Relaxed structures from a DFT study of a Si dangling bond (backed by two Si and one O) near the interface of HfO2 on Si(001)

They can include metastable forms and reference structures, such as a clean host or a free molecule. Learned potentials proposed many of the starting structures, and made any amorphous part.

A reaction's end (H6Hf39NO90Si104, net moment 1 μB), relaxed in r2SCAN:
240
Lattice="10.8885 0 0 0 10.8885 0 -0.3885 -0.5417 31.6355" pbc="T T T"
O 1.351 9.309 0.234
O 1.152 4.091 0.279
Si 7.65 8.377 0.389
Si 0.175 10.445 0.423
Si 5.381 10.715 0.435
Si 2.379 3.021 0.534
Si 7.442 3.172 0.734
Si 5.838 4.979 0.706
Si 10.855 5.161 0.654
Si 2.39 8.195 0.836
Si 1.224 1.289 1.704
Si 9.326 9.464 1.71
Si 6.539 1.335 1.858
Si 9.293 4.012 1.938
Si 3.964 4.098 1.873
Si 6.699 6.788 1.901
Si 3.956 9.512 1.914
Si 1.094 6.712 2.027
Si 8.014 -0.027 3.123
Si 2.548 0.005 3.2
Si 10.719 2.588 3.159
Si 5.296 8.114 3.248
Si 10.598 8.136 3.237
Si 5.2 2.663 3.271
Si 2.588 5.411 3.27
Si 8.044 5.461 3.306
Si 1.194 3.995 4.54
Si 1.153 9.504 4.535
Si 6.673 9.507 4.546
Si 3.875 1.315 4.635
Si 9.351 1.291 4.557
Si 6.616 4.051 4.576
Si 3.909 6.785 4.622
Si 9.363 6.788 4.684
Si 5.291 -0.048 5.925
Si 10.699 -0.05 5.936
Si 7.997 2.679 5.911
Si 10.76 5.384 5.936
Si 2.519 8.149 5.926
Si 2.524 2.681 5.968
Si 5.266 5.405 5.96
Si 7.98 8.158 5.971
Si 1.162 1.317 7.301
Si 6.639 1.321 7.298
Si 3.9 4.045 7.323
Si 9.366 4.039 7.272
Si 1.202 6.76 7.315
Si 6.625 6.783 7.304
Si 3.909 9.489 7.276
Si 9.353 9.493 7.33
Si 2.551 -0.036 8.626
Si 8.013 5.417 8.619
Si 7.989 -0.034 8.684
Si 5.275 2.677 8.666
Si 10.709 2.691 8.654
Si 2.557 5.409 8.696
Si 5.249 8.127 8.653
Si 10.713 8.118 8.671
Si 3.885 1.312 10.014
Si 9.362 1.343 10.022
Si 1.177 4.035 10.041
Si 6.66 4.073 9.982
Si 9.353 6.745 10.029
Si 3.932 6.769 10.047
Si 1.215 9.491 9.996
Si 6.599 9.482 10.026
Si -0.129 -0.016 11.343
Si 5.226 -0.044 11.385
Si 2.542 2.668 11.399
Si 8.018 2.743 11.352
Si 5.307 5.39 11.383
Si 10.721 5.401 11.411
Si 2.563 8.143 11.375
Si 7.945 8.08 11.365
Si 6.581 1.42 12.63
Si 9.354 9.487 12.589
Si 3.938 4.025 12.728
Si 1.241 6.762 12.731
Si 1.194 1.316 12.799
Si 9.365 4.052 12.8
Si 6.625 6.721 12.812
Si 3.884 9.478 12.795
Si 7.989 0.04 13.811
Si 10.69 8.143 13.961
Si 5.273 2.689 14.137
Si 2.649 5.407 14.098
Si 5.222 8.078 14.147
Si 2.546 -0.036 14.196
Si -0.125 2.719 14.173
Si 7.998 5.363 14.21
Si 6.687 9.588 15.155
Si 9.241 1.315 15.305
Si 9.472 6.76 15.413
Si 1.124 9.413 15.431
Si 1.315 4.084 15.519
Si 3.966 1.297 15.568
Si 6.598 4.015 15.611
Si 3.924 6.718 15.642
Si 8.12 8.338 16.434
Si 10.334 10.598 16.556
Si 0.343 5.861 16.714
Si 1.986 7.614 16.663
Si 5.557 -0.02 16.752
Si 7.685 2.287 16.794
Si 2.916 2.956 16.893
Si 5.145 5.198 17.104
O 9.188 9.481 17.199
O 6.639 1.101 17.334
O 6.986 7.645 17.328
O 4.033 4.013 17.573
O 10.596 0.426 18.018
H 8.386 2.833 17.982
O 5.005 9.884 17.963
H 2.162 8.043 18.068
O -0.01 5.412 18.225
O 2.358 2.315 18.29
O 5.736 5.756 18.528
Hf 5.974 8.003 19.027
Hf 9.234 10.229 19.302
O 7.716 8.99 19.4
Hf 0.998 1.394 19.461
O 1.672 10.289 19.542
O 3.907 7.885 19.572
Hf 3.675 9.997 19.704
O 10.584 2.841 19.787
O 8.578 6.155 19.834
O 8.094 0.9 19.867
O 4.335 1.056 19.926
O 5.979 3.012 20.012
Hf 10.113 4.863 19.964
Hf 3.948 3.164 20.196
O 10.116 8.742 20.302
Hf 6.83 4.958 20.422
O 2.483 4.551 20.474
O 8.506 3.777 20.643
O 5.488 9.721 20.618
O 6.516 7.132 20.735
O 10.489 0.377 20.784
Hf 6.257 0.887 20.759
O 4.819 5.055 21.039
O 2.092 1.964 21.067
Hf 3.343 6.612 21.126
Hf 8.381 7.852 21.162
Hf 9.216 2.013 21.373
O 0.351 5.283 21.533
Hf 0.861 9.581 21.479
O 1.527 7.648 21.571
O 2.954 10.075 21.637
O 7.622 9.915 21.882
O 7.317 1.941 22.159
O 4.064 2.874 22.233
Hf 1.659 3.807 22.27
O 4.42 7.666 22.324
O 9.144 6.359 22.403
O 6.909 4.972 22.468
O 5.256 0.472 22.638
O -0.223 2.825 22.562
Hf 3.211 0.878 22.74
Hf 5.697 9.117 22.747
O 10.186 8.745 22.847
O 3.047 5.417 22.919
Hf 0.164 6.772 22.99
Hf 5.044 4.52 23.213
O 7.418 7.974 23.233
O 1.074 -0.249 23.273
O 9.218 0.784 23.405
O 2.043 2.263 23.675
Hf 8.624 9.765 23.712
O 0.866 5.04 24.039
Hf 7.841 6.019 24.003
Hf 0.218 1.481 24.099
Hf 6.805 1.5 24.073
O 1.65 7.73 24.335
O 6.086 3.28 24.352
O 6.676 10.367 24.442
O 3.314 -0.236 24.49
O 5.728 6.004 24.503
O 4.971 8.615 24.743
O 9.939 6.662 24.823
Hf 2.632 5.975 24.908
O 3.688 4.219 25.097
O 8.55 4.43 25.198
Hf 1.68 9.584 25.259
O 5.115 1.393 25.573
O 0.275 2.864 25.551
O 8.888 9.633 25.699
O 0.749 0.406 25.808
O 8 1.513 25.766
Hf 10.513 4.8 25.754
O 7.656 7.063 25.825
Hf 4.816 10.312 25.879
Hf 5.68 7.28 26.079
O 3.662 6.843 26.44
Hf 4.327 2.99 26.473
O 1.412 5.65 26.502
Hf 9.42 7.781 26.553
O 0.378 8.69 26.727
Hf 7.784 3.294 26.822
O 3.09 9.497 26.78
O 5.916 4.166 26.898
O 6.243 9.224 27.043
Hf 8.03 -0.115 27.311
O 9.765 3.382 27.345
Hf 0.499 1.848 27.386
O 2.495 2.723 27.416
O 9.893 5.997 27.483
O 4.508 0.364 27.931
O 9.838 0.501 27.88
O 7.108 1.716 28.022
Hf 2.315 6.674 28.024
O 6.115 6.755 28.095
O 8.91 8.898 28.206
O 1.451 0.221 28.55
O 3.663 5.311 28.626
O 7.828 4.354 28.715
Hf -0.047 9.718 28.682
O 4.739 2.975 28.843
Hf 3.146 9.944 28.792
Hf 5.849 4.908 28.865
Hf 10.047 4.639 29.007
O 1.677 8.466 28.978
O 0.507 3.018 29.11
O 6.963 -0.43 29.192
O 1.166 5.422 29.156
Hf 6.41 8.495 29.171
Hf 5.652 1.182 29.291
Hf 2.483 3.663 29.277
O 4.426 8.479 29.289
O 7.518 7.376 30.493
O 10.259 10.182 30.526
H 1.979 6.408 30.55
O 4.468 -0.014 30.66
O 2.688 2.276 30.72
H 3.527 7.033 30.706
O 5.451 4.925 30.795
H 7.284 2.279 30.895
O 9.78 5.118 30.918
H 2.945 4.995 31.171
N 2.715 6.68 31.207
O 6.103 9.017 31.598

A reaction's end (H6Hf39NO90Si104, net moment 1 μB), relaxed in r2SCAN:
240
Lattice="10.8885 0 0 0 10.8885 0 -0.3885 -0.5417 31.6355" pbc="T T T"
O 1.41 9.351 0.196
O 1.237 4.198 0.267
Si 7.679 8.404 0.403
Si 0.208 10.477 0.42
Si 2.433 3.096 0.544
Si 5.45 10.778 0.484
Si 7.488 3.198 0.742
Si 5.863 4.983 0.73
Si 0 5.206 0.656
Si 2.415 8.307 0.932
Si 1.266 1.336 1.685
Si 9.371 9.486 1.717
Si 6.604 1.374 1.907
Si 9.338 4.047 1.946
Si 4.009 4.111 1.94
Si 6.73 6.811 1.906
Si 1.141 6.741 2.04
Si 4.019 9.589 1.969
Si 8.072 -0.005 3.147
Si 2.575 0.067 3.222
Si 10.757 2.616 3.162
Si 5.252 2.681 3.319
Si 2.627 5.442 3.305
Si 8.08 5.49 3.315
Si 5.334 8.135 3.271
Si 10.644 8.173 3.252
Si 9.4 1.318 4.578
Si 1.223 4.021 4.559
Si 6.66 4.086 4.605
Si 1.19 9.545 4.555
Si 6.715 9.532 4.562
Si 3.907 1.348 4.674
Si 3.947 6.817 4.654
Si 9.402 6.816 4.695
Si 5.322 -0.028 5.939
Si 8.038 2.699 5.926
Si 10.787 5.409 5.948
Si 2.552 8.181 5.942
Si 10.733 -0.02 5.96
Si 2.553 2.714 5.992
Si 5.3 5.434 5.982
Si 8.018 8.182 5.983
Si 1.194 1.343 7.324
Si 6.671 1.342 7.309
Si 3.931 4.074 7.344
Si 9.398 4.061 7.29
Si 1.232 6.785 7.326
Si 6.661 6.81 7.323
Si 3.942 9.513 7.295
Si 9.383 9.518 7.347
Si 2.581 -0.016 8.637
Si 8.043 5.437 8.629
Si 8.014 -0.013 8.693
Si 5.302 2.694 8.673
Si 10.734 2.711 8.668
Si 2.582 5.435 8.705
Si 5.277 8.146 8.664
Si 10.739 8.135 8.678
Si 3.911 1.33 10.024
Si 9.383 1.362 10.033
Si 6.684 4.092 9.988
Si 9.38 6.763 10.04
Si 1.239 9.508 10.004
Si 6.623 9.503 10.038
Si 1.202 4.057 10.051
Si 3.957 6.789 10.059
Si -0.111 -0.002 11.341
Si 5.245 -0.027 11.389
Si 2.564 2.683 11.4
Si 8.036 2.757 11.355
Si 5.327 5.402 11.383
Si 10.744 5.418 11.416
Si 7.966 8.094 11.365
Si 2.582 8.157 11.379
Si 6.595 1.437 12.634
Si 9.373 9.5 12.589
Si 3.96 4.034 12.731
Si 1.266 6.771 12.74
Si 1.212 1.329 12.797
Si 9.385 4.065 12.801
Si 6.644 6.732 12.811
Si 3.9 9.492 12.799
Si 8.002 0.049 13.797
Si 10.704 8.151 13.947
Si 5.284 2.695 14.136
Si 2.67 5.411 14.095
Si 5.234 8.082 14.14
Si 2.556 -0.025 14.193
Si -0.108 2.728 14.169
Si 8.011 5.371 14.205
Si 6.693 9.6 15.142
Si 9.246 1.324 15.293
Si 9.486 6.77 15.399
Si 1.129 9.422 15.421
Si 1.331 4.094 15.518
Si 3.975 1.303 15.572
Si 6.608 4.02 15.608
Si 3.939 6.721 15.642
Si 8.124 8.342 16.409
Si 10.333 10.601 16.532
Si 1.995 7.623 16.646
Si 5.568 -0.018 16.743
Si 0.353 5.874 16.697
Si 7.691 2.286 16.781
Si 2.927 2.966 16.894
Si 5.157 5.197 17.099
O 9.184 9.488 17.194
O 6.649 1.099 17.341
O 7.001 7.648 17.326
O 4.049 4.013 17.607
O 10.59 0.43 18.006
H 8.393 2.83 17.972
H 2.169 8.062 18.05
O 5.017 9.882 17.967
O -0.016 5.421 18.211
O 2.377 2.333 18.313
O 5.753 5.756 18.532
Hf 5.975 7.995 19.004
Hf 9.221 10.226 19.274
Hf 0.982 1.386 19.431
O 7.703 8.988 19.408
O 1.663 10.286 19.529
O 3.903 7.878 19.565
Hf 3.668 9.984 19.678
O 10.57 2.834 19.78
O 8.565 6.157 19.834
O 8.073 0.886 19.877
O 4.308 1.05 19.935
Hf 10.099 4.856 19.928
O 5.954 3.005 20.013
Hf 3.918 3.159 20.134
O 10.105 8.739 20.274
Hf 6.81 4.958 20.409
O 2.46 4.546 20.457
O 8.482 3.771 20.614
O 5.465 9.724 20.623
O 6.504 7.137 20.744
O 10.476 0.371 20.77
Hf 6.232 0.896 20.757
O 4.795 5.057 21.021
O 2.064 1.953 21.056
Hf 3.319 6.604 21.098
Hf 8.375 7.846 21.149
Hf 9.193 2.012 21.347
Hf 0.842 9.568 21.448
O 0.322 5.263 21.516
O 1.496 7.632 21.555
O 2.93 10.066 21.623
O 7.593 9.895 21.892
O 7.298 1.948 22.165
O 4.031 2.874 22.201
Hf 1.64 3.784 22.239
O 4.388 7.652 22.316
O 9.108 6.332 22.402
O 6.878 4.931 22.471
O 5.243 0.473 22.642
O -0.244 2.807 22.55
Hf 3.204 0.874 22.702
Hf 5.679 9.091 22.722
O 10.142 8.715 22.814
O 3.015 5.412 22.896
Hf 0.129 6.75 22.965
Hf 5 4.507 23.181
O 7.394 7.955 23.249
O 1.034 -0.297 23.274
O 9.192 0.763 23.402
O 2.024 2.234 23.659
Hf 8.601 9.744 23.7
O 0.834 5.024 24.027
Hf 7.8 6.001 23.993
Hf 0.195 1.455 24.065
Hf 6.784 1.485 24.072
O 1.612 7.71 24.319
O 5.969 3.238 24.392
O 6.652 10.356 24.448
O 3.298 -0.263 24.469
O 5.698 5.978 24.495
O 4.964 8.57 24.74
O 9.909 6.643 24.821
Hf 2.592 5.961 24.878
O 3.641 4.218 25.053
O 8.513 4.404 25.191
Hf 1.654 9.572 25.211
O 0.22 2.838 25.524
O 5.123 1.335 25.588
Hf 10.475 4.779 25.73
O 8.855 9.604 25.697
O 0.723 0.383 25.791
O 7.98 1.512 25.766
O 7.627 7.012 25.854
Hf 4.806 10.267 25.855
Hf 5.652 7.236 26.087
Hf 4.374 2.996 26.376
O 3.621 6.811 26.436
O 1.383 5.588 26.493
Hf 9.395 7.762 26.546
O 0.362 8.661 26.715
Hf 7.77 3.289 26.839
O 3.066 9.458 26.757
O 5.914 4.207 26.891
O 6.201 9.184 27.058
Hf 8.003 -0.127 27.298
Hf 0.465 1.821 27.337
O 2.504 2.672 27.32
O 9.745 3.377 27.347
O 9.902 5.986 27.498
O 4.498 0.321 27.938
O 9.819 0.483 27.864
O 7.108 1.714 28.025
Hf 2.247 6.648 27.984
O 6.042 6.754 28.137
O 8.899 8.886 28.204
O 1.432 0.206 28.539
O 3.626 5.312 28.641
O 7.801 4.355 28.742
Hf -0.081 9.698 28.673
Hf 3.103 9.93 28.72
O 4.72 2.966 28.768
Hf 5.824 4.897 28.882
Hf 10.061 4.629 29.013
O 1.654 8.424 28.967
O 0.526 2.995 29.059
Hf 2.503 3.609 29.128
O 6.949 -0.436 29.17
O 1.195 5.396 29.214
Hf 6.37 8.498 29.202
Hf 5.632 1.174 29.281
O 4.378 8.517 29.404
O 7.498 7.382 30.498
H 3.4 7.508 30.536
O 10.27 10.178 30.519
H 2.151 6.36 30.615
O 4.546 0.085 30.731
O 2.775 2.451 30.726
O 5.283 4.923 30.813
H 7.293 2.293 30.899
O 9.791 5.127 30.914
N 2.861 6.872 31.167
H 3.545 6.176 31.479
O 6.141 9.058 31.615

A reaction's end (H6Hf39NO90Si104, net moment 1 μB), relaxed in r2SCAN:
240
Lattice="10.8885 0 0 0 10.8885 0 -0.3885 -0.5417 31.6355" pbc="T T T"
O 1.41 9.351 0.198
O 1.242 4.201 0.267
Si 7.68 8.405 0.403
Si 0.21 10.479 0.421
Si 2.436 3.097 0.545
Si 5.448 10.777 0.481
Si 7.489 3.199 0.742
Si 5.865 4.984 0.731
Si 0.003 5.207 0.656
Si 2.416 8.308 0.933
Si 1.268 1.337 1.685
Si 9.372 9.487 1.717
Si 6.604 1.375 1.904
Si 9.341 4.048 1.947
Si 4.011 4.112 1.942
Si 6.732 6.812 1.906
Si 1.142 6.742 2.042
Si 4.019 9.59 1.97
Si 8.072 -0.004 3.146
Si 2.576 0.069 3.223
Si 10.759 2.617 3.163
Si 5.253 2.682 3.318
Si 2.629 5.443 3.306
Si 8.082 5.492 3.316
Si 5.335 8.136 3.271
Si 10.645 8.175 3.252
Si 9.401 1.32 4.577
Si 1.224 4.022 4.559
Si 6.662 4.087 4.605
Si 1.191 9.547 4.555
Si 6.716 9.533 4.563
Si 3.909 1.349 4.674
Si 3.948 6.819 4.655
Si 9.403 6.817 4.696
Si 5.324 -0.027 5.94
Si 8.039 2.701 5.926
Si 10.788 5.41 5.948
Si 2.553 8.182 5.942
Si 10.734 -0.018 5.959
Si 2.555 2.715 5.992
Si 5.302 5.435 5.982
Si 8.02 8.183 5.984
Si 1.196 1.344 7.324
Si 6.673 1.343 7.31
Si 3.933 4.075 7.344
Si 9.4 4.062 7.29
Si 1.233 6.786 7.326
Si 6.663 6.811 7.323
Si 3.943 9.514 7.296
Si 9.385 9.52 7.347
Si 2.583 -0.015 8.637
Si 8.045 5.439 8.629
Si 8.016 -0.012 8.693
Si 5.304 2.695 8.673
Si 10.736 2.712 8.668
Si 2.584 5.437 8.706
Si 5.279 8.147 8.664
Si 10.741 8.137 8.679
Si 3.913 1.331 10.024
Si 9.386 1.363 10.034
Si 6.686 4.093 9.988
Si 9.382 6.764 10.041
Si 1.241 9.509 10.005
Si 6.625 9.504 10.038
Si 1.204 4.058 10.051
Si 3.959 6.79 10.06
Si -0.108 -0.001 11.342
Si 5.247 -0.026 11.39
Si 2.566 2.684 11.4
Si 8.038 2.759 11.356
Si 5.329 5.404 11.383
Si 10.746 5.42 11.416
Si 7.968 8.095 11.365
Si 2.584 8.158 11.38
Si 6.597 1.438 12.635
Si 9.376 9.501 12.589
Si 3.963 4.035 12.732
Si 1.269 6.772 12.74
Si 1.215 1.33 12.798
Si 9.388 4.066 12.802
Si 6.646 6.733 12.812
Si 3.902 9.493 12.8
Si 8.004 0.05 13.798
Si 10.707 8.152 13.947
Si 5.286 2.696 14.137
Si 2.673 5.412 14.096
Si 5.237 8.084 14.141
Si 2.558 -0.024 14.194
Si -0.106 2.729 14.17
Si 8.013 5.372 14.205
Si 6.696 9.601 15.143
Si 9.249 1.325 15.294
Si 9.488 6.772 15.4
Si 1.132 9.423 15.422
Si 1.334 4.095 15.52
Si 3.977 1.305 15.574
Si 6.611 4.021 15.608
Si 3.942 6.723 15.643
Si 8.127 8.343 16.41
Si 10.336 10.603 16.533
Si 1.998 7.624 16.647
Si 5.571 -0.017 16.744
Si 0.356 5.875 16.698
Si 7.694 2.288 16.782
Si 2.931 2.967 16.895
Si 5.16 5.199 17.1
O 9.187 9.489 17.195
O 6.652 1.101 17.341
O 7.004 7.649 17.327
O 4.052 4.014 17.608
O 10.594 0.431 18.007
H 8.395 2.831 17.974
O 5.02 9.884 17.968
H 2.17 8.063 18.051
O -0.013 5.422 18.212
O 2.38 2.334 18.314
O 5.756 5.757 18.533
Hf 5.978 7.997 19.005
Hf 9.224 10.228 19.275
Hf 0.986 1.387 19.432
O 7.706 8.989 19.409
O 1.667 10.287 19.53
O 3.907 7.879 19.566
Hf 3.671 9.986 19.679
O 10.574 2.835 19.781
O 8.568 6.158 19.835
O 8.077 0.887 19.877
O 4.312 1.051 19.936
Hf 10.102 4.857 19.93
O 5.957 3.006 20.014
Hf 3.921 3.161 20.135
O 10.108 8.741 20.276
Hf 6.813 4.96 20.41
O 2.463 4.548 20.459
O 8.486 3.772 20.615
O 5.469 9.725 20.625
O 6.507 7.138 20.744
O 10.479 0.373 20.771
Hf 6.235 0.898 20.758
O 4.799 5.059 21.022
O 2.068 1.955 21.057
Hf 3.323 6.606 21.099
Hf 8.378 7.848 21.15
Hf 9.197 2.014 21.349
Hf 0.845 9.57 21.45
O 0.326 5.264 21.518
O 1.5 7.634 21.557
O 2.934 10.068 21.624
O 7.597 9.897 21.893
O 7.302 1.949 22.166
O 4.035 2.875 22.202
Hf 1.644 3.786 22.241
O 4.392 7.654 22.317
O 9.113 6.334 22.403
O 6.882 4.933 22.472
O 5.247 0.475 22.643
O -0.24 2.809 22.552
Hf 3.207 0.876 22.704
Hf 5.682 9.093 22.724
O 10.146 8.717 22.816
O 3.018 5.413 22.898
Hf 0.133 6.752 22.966
Hf 5.004 4.508 23.182
O 7.398 7.957 23.25
O 1.038 -0.294 23.274
O 9.195 0.765 23.404
O 2.027 2.236 23.66
Hf 8.605 9.746 23.701
O 0.839 5.025 24.029
Hf 7.805 6.002 23.994
Hf 0.198 1.457 24.067
Hf 6.788 1.486 24.073
O 1.617 7.712 24.32
O 5.973 3.239 24.392
O 6.656 10.357 24.449
O 3.301 -0.262 24.471
O 5.702 5.98 24.496
O 4.967 8.573 24.742
O 9.913 6.644 24.822
Hf 2.596 5.963 24.88
O 3.645 4.219 25.055
O 8.518 4.406 25.193
Hf 1.658 9.573 25.215
O 0.225 2.839 25.525
O 5.128 1.336 25.59
Hf 10.479 4.781 25.732
O 8.859 9.606 25.699
O 0.727 0.384 25.793
O 7.984 1.513 25.768
O 7.631 7.015 25.854
Hf 4.808 10.268 25.857
Hf 5.656 7.238 26.088
Hf 4.377 2.997 26.378
O 3.626 6.813 26.437
O 1.388 5.591 26.496
Hf 9.399 7.764 26.547
O 0.366 8.662 26.718
Hf 7.775 3.29 26.84
O 3.069 9.461 26.76
O 5.919 4.207 26.892
O 6.206 9.185 27.06
Hf 8.007 -0.126 27.299
Hf 0.47 1.822 27.339
O 2.508 2.674 27.322
O 9.749 3.378 27.349
O 9.905 5.987 27.499
O 4.501 0.322 27.939
O 9.822 0.485 27.866
O 7.111 1.715 28.027
Hf 2.253 6.652 27.986
O 6.049 6.754 28.137
O 8.903 8.888 28.205
O 1.435 0.208 28.541
O 3.631 5.313 28.64
O 7.805 4.355 28.744
Hf -0.077 9.7 28.675
Hf 3.107 9.933 28.727
O 4.724 2.967 28.769
Hf 5.829 4.898 28.882
Hf 10.066 4.631 29.013
O 1.657 8.427 28.97
O 0.53 2.998 29.06
Hf 2.507 3.611 29.13
O 6.951 -0.436 29.173
O 1.2 5.399 29.216
Hf 6.373 8.498 29.202
Hf 5.636 1.175 29.283
O 4.38 8.51 29.398
O 7.501 7.382 30.499
H 3.404 7.508 30.538
O 10.272 10.181 30.521
H 2.154 6.361 30.616
O 4.539 0.077 30.725
O 2.78 2.453 30.727
O 5.285 4.922 30.814
H 7.297 2.296 30.899
O 9.795 5.129 30.914
N 2.864 6.873 31.168
H 3.545 6.176 31.483
O 6.14 9.057 31.613

A reaction's end (H6Hf39NO90Si104, net moment 1 μB), relaxed in r2SCAN:
240
Lattice="10.8885 0 0 0 10.8885 0 -0.3885 -0.5417 31.6355" pbc="T T T"
O 1.357 9.321 0.116
O 1.146 4.046 0.248
Si 7.677 8.375 0.385
Si 0.18 10.441 0.382
Si 2.375 2.989 0.531
Si 5.44 10.739 0.464
Si 10.877 5.139 0.638
H 3.557 5.201 0.633
Si 2.445 8.203 0.604
Si 7.57 3.111 0.732
Si 5.997 4.908 0.711
Si 1.238 1.256 1.695
Si 9.365 9.448 1.701
Si 3.951 4.185 1.782
Si 3.953 9.497 1.847
Si 6.609 1.328 1.885
Si 1.199 6.715 1.903
Si 6.737 6.776 1.896
Si 9.352 4.003 1.97
Si 8.064 -0.05 3.136
Si 2.583 -0.014 3.175
Si 10.763 2.568 3.171
Si 5.293 8.104 3.205
Si 10.687 8.114 3.169
Si 5.264 2.66 3.269
Si 2.599 5.415 3.271
Si 8.085 5.458 3.308
Si 1.222 3.991 4.543
Si 1.188 9.494 4.514
Si 6.686 9.485 4.518
Si 3.902 1.317 4.604
Si 9.387 1.278 4.564
Si 6.646 4.062 4.577
Si 3.931 6.784 4.612
Si 9.43 6.792 4.646
Si 5.315 -0.055 5.902
Si 10.734 -0.066 5.93
Si 8.02 2.67 5.905
Si 10.784 5.378 5.931
Si 2.543 8.145 5.919
Si 8.018 8.148 5.936
Si 2.559 2.676 5.958
Si 5.287 5.407 5.955
Si 1.192 1.31 7.29
Si 6.657 1.312 7.285
Si 3.925 4.041 7.317
Si 9.385 4.034 7.266
Si 1.226 6.755 7.308
Si 6.66 6.781 7.286
Si 3.932 9.488 7.264
Si 9.373 9.485 7.316
Si 2.574 -0.042 8.621
Si 10.732 2.682 8.642
Si 8.032 5.41 8.614
Si 5.277 8.123 8.637
Si 8.008 -0.043 8.672
Si 5.296 2.669 8.659
Si 2.577 5.403 8.69
Si 10.73 8.109 8.663
Si 3.903 1.307 10.009
Si 9.379 1.337 10.011
Si 1.194 4.029 10.034
Si 6.676 4.067 9.976
Si 9.369 6.739 10.023
Si 3.954 6.766 10.036
Si 1.23 9.486 9.987
Si 6.616 9.478 10.019
Si -0.116 -0.022 11.336
Si 8.032 2.735 11.346
Si 5.24 -0.05 11.38
Si 2.556 2.662 11.395
Si 5.32 5.384 11.377
Si 10.734 5.394 11.406
Si 2.577 8.137 11.366
Si 7.958 8.073 11.359
Si 6.592 1.416 12.627
Si 9.365 9.482 12.584
Si 3.947 4.022 12.725
Si 1.252 6.758 12.725
Si 1.204 1.311 12.794
Si 9.375 4.046 12.796
Si 6.635 6.715 12.808
Si 3.893 9.474 12.79
Si 7.996 0.031 13.807
Si 10.697 8.136 13.958
Si 5.28 2.685 14.134
Si 2.653 5.402 14.097
Si 5.228 8.071 14.142
Si 2.551 -0.042 14.194
Si -0.118 2.713 14.17
Si 8.005 5.356 14.208
Si 6.688 9.583 15.152
Si 9.243 1.308 15.301
Si 9.474 6.756 15.413
Si 1.126 9.409 15.431
Si 1.315 4.084 15.518
Si 3.966 1.296 15.566
Si 6.6 4.012 15.612
Si 3.928 6.714 15.64
Si 8.114 8.331 16.436
Si 10.33 10.591 16.556
Si 5.554 -0.025 16.748
Si 0.341 5.858 16.723
Si 1.988 7.609 16.661
Si 7.686 2.28 16.79
Si 2.912 2.956 16.893
Si 5.144 5.196 17.107
O 9.183 9.474 17.199
O 6.64 1.094 17.33
O 6.979 7.641 17.332
O 4.028 4.013 17.572
O 10.582 0.425 18.016
H 8.389 2.823 17.978
O 4.997 9.882 17.958
H 2.17 8.042 18.064
O -0.018 5.417 18.235
O 2.342 2.322 18.288
O 5.728 5.753 18.535
Hf 5.96 8.001 19.031
Hf 9.218 10.228 19.3
O 7.702 8.988 19.403
Hf 0.981 1.4 19.459
O 1.654 10.292 19.533
O 3.891 7.883 19.578
Hf 3.657 9.994 19.696
O 10.557 2.841 19.773
O 8.569 6.157 19.85
O 8.075 0.897 19.866
O 4.312 1.06 19.922
O 5.954 3.018 20.02
Hf 10.104 4.862 19.976
Hf 3.923 3.171 20.208
O 10.097 8.743 20.306
Hf 6.81 4.96 20.44
O 2.461 4.561 20.493
O 5.47 9.722 20.612
O 8.488 3.783 20.652
O 6.502 7.132 20.741
O 10.472 0.379 20.776
Hf 6.233 0.889 20.751
O 2.074 1.973 21.066
O 4.794 5.062 21.052
Hf 3.315 6.614 21.145
Hf 8.368 7.847 21.17
Hf 9.194 2.012 21.367
Hf 0.842 9.58 21.469
O 0.332 5.285 21.555
O 1.503 7.65 21.587
O 2.936 10.071 21.625
O 7.595 9.91 21.885
O 7.291 1.947 22.152
O 4.034 2.887 22.245
Hf 1.653 3.823 22.299
O 4.408 7.668 22.323
O 9.123 6.363 22.426
O -0.238 2.835 22.544
O 6.877 4.977 22.487
O 5.231 0.48 22.623
Hf 3.184 0.877 22.729
Hf 5.676 9.116 22.745
O 10.168 8.749 22.861
O 3.019 5.443 22.958
Hf 0.149 6.769 23.014
Hf 5.002 4.543 23.23
O 7.394 7.978 23.248
O 1.055 -0.244 23.25
O 9.202 0.777 23.376
O 2.023 2.26 23.678
Hf 8.6 9.765 23.707
Hf 7.809 6.023 24.022
Hf 0.187 1.489 24.071
Hf 6.753 1.505 24.054
O 0.849 5.05 24.078
O 6.042 3.286 24.376
O 1.627 7.72 24.358
O 6.624 10.367 24.44
O 3.287 -0.257 24.46
O 5.688 6.005 24.526
O 9.911 6.665 24.846
O 4.935 8.579 24.75
Hf 2.602 5.991 25.014
O 3.65 4.229 25.119
O 8.533 4.435 25.194
Hf 1.628 9.583 25.229
O 5.076 1.376 25.532
O 0.223 2.868 25.522
O 7.971 1.512 25.725
O 8.816 9.609 25.692
O 0.696 0.405 25.771
Hf 10.5 4.812 25.776
Hf 4.794 10.295 25.843
O 7.611 7.036 25.859
Hf 5.63 7.262 26.117
Hf 4.323 2.973 26.45
O 1.385 5.649 26.589
O 3.626 6.83 26.575
Hf 9.379 7.765 26.57
O 0.292 8.747 26.697
O 3.046 9.5 26.728
Hf 7.752 3.289 26.788
O 5.892 4.181 26.887
O 6.211 9.207 27.037
Hf 7.975 -0.122 27.272
Hf 0.424 1.821 27.334
O 9.727 3.368 27.327
O 2.452 2.664 27.351
O 9.854 5.986 27.523
O 9.784 0.484 27.843
O 4.485 0.351 27.895
O 7.075 1.71 27.974
O 6.066 6.74 28.147
O 8.849 8.883 28.217
Hf 2.299 6.606 28.266
O 1.401 0.231 28.519
O 7.795 4.313 28.714
O 3.646 5.195 28.71
Hf -0.104 9.726 28.663
Hf 3.082 9.946 28.686
O 4.705 2.925 28.767
Hf 5.829 4.871 28.862
O 1.621 8.498 28.925
Hf 10.006 4.58 29.014
O 0.449 2.914 29.091
O 6.958 -0.421 29.165
Hf 2.428 3.544 29.177
O 1.123 5.273 29.182
Hf 6.434 8.504 29.169
Hf 5.625 1.16 29.263
O 4.446 8.599 29.293
O 7.53 7.365 30.492
O 10.21 10.22 30.511
H 3.655 7.502 30.552
O 4.562 0.086 30.732
O 2.716 2.311 30.72
O 5.449 4.823 30.806
N 2.855 6.933 30.849
H 7.413 2.216 30.901
O 9.731 5.055 30.925
H 3.232 6.023 31.11
O 6.144 9.027 31.603
